Relaxed crystal structures

MnGaSb2O6 (P1), relaxed in r2SCAN+rVV10:
{"group": "P1", "cell": {"a": 4.979, "b": 4.98, "c": 7.344, "alpha": 70.76, "beta": 111.1, "gamma": 117.87}, "sites": [["Sb", "1a", 0.101, 0.893, 0.303], ["Sb", "1a", 0.8978, 0.1123, 0.6932], ["Mn", "1a", 0.6708, 0.3315, -0.0018], ["Ga", "1a", 0.3312, 0.6709, -0.002], ["O", "1a", 0.3965, 0.9246, 0.1733], ["O", "1a", 0.9551, 0.7267, 0.8233], ["O", "1a", 0.0566, 0.291, 0.1557], ["O", "1a", 0.7118, 0.5974, 0.1563], ["O", "1a", 0.6018, 0.0554, 0.8403], ["O", "1a", 0.2954, 0.4002, 0.8394]]}

SbAsO3 (R3), relaxed in r2SCAN+rVV10:
{"group": "R3", "cell": {"a": 5.052, "c": 12.472}, "sites": [["Sb", "3a", 0, 0, 0.078], ["As", "3a", 0, 0, 0.5943], ["O", "9b", 0.3469, 0.038, -0.0054]]}

MnScSb2O6 (P-1), relaxed in r2SCAN+rVV10:
{"group": "P-1", "cell": {"a": 5.258, "b": 8.791, "c": 7.316, "alpha": 65.7, "beta": 88.41, "gamma": 90.03}, "sites": [["Mn", "2i", 0.2502, 0.9254, -0.0001], ["Sc", "2i", 0.2502, 0.5877, 0.0005], ["Sb", "2i", 0.2532, 0.1368, 0.3096], ["Sb", "2i", 0.7541, 0.6511, 0.3099], ["O", "2i", 0.0938, 0.0163, 0.1698], ["O", "2i", 0.5939, 0.8671, 0.1694], ["O", "2i", 0.0891, 0.7076, 0.1644], ["O", "2i", 0.5884, 0.1804, 0.1641], ["O", "2i", 0.0831, 0.3534, 0.1698], ["O", "2i", 0.5845, 0.5301, 0.1697]]}

MnAlSb2O6 (P1), relaxed in r2SCAN+rVV10:
{"group": "P1", "cell": {"a": 4.873, "b": 8.744, "c": 7.319, "alpha": 66.81, "beta": 90.97, "gamma": 89.99}, "sites": [["Mn", "1a", 0.25, 0.914, 0], ["Mn", "1a", 0.7506, 0.0884, 0.0011], ["Al", "1a", 0.255, 0.5902, -0.02], ["Al", "1a", 0.7554, 0.426, -0.0197], ["Sb", "1a", 0.2536, 0.1725, 0.2919], ["Sb", "1a", 0.7531, 0.6383, 0.2913], ["Sb", "1a", 0.2572, 0.3572, 0.6895], ["Sb", "1a", 0.7564, 0.8508, 0.6875], ["O", "1a", 0.0703, 0.0366, 0.1658], ["O", "1a", 0.5688, 0.8569, 0.1664], ["O", "1a", 0.4253, 0.1316, 0.8409], ["O", "1a", 0.9242, 0.9763, 0.8404], ["O", "1a", 0.1012, 0.6932, 0.1443], ["O", "1a", 0.6016, 0.2147, 0.1452], ["O", "1a", 0.4057, 0.7979, 0.8209], ["O", "1a", 0.9061, 0.3219, 0.8221], ["O", "1a", 0.0767, 0.3874, 0.1366], ["O", "1a", 0.5769, 0.5257, 0.1362], ["O", "1a", 0.4292, 0.4836, 0.8301], ["O", "1a", 0.929, 0.6314, 0.8294]]}

VSbO3 (R-3), relaxed in r2SCAN:
{"group": "R-3", "cell": {"a": 5.025, "c": 21.399}, "sites": [["Sb", "6c", 0, 0, 0.0976], ["V", "6c", 0, 0, 0.3333], ["O", "18f", 0.3418, -0.0001, 0.0525]]}
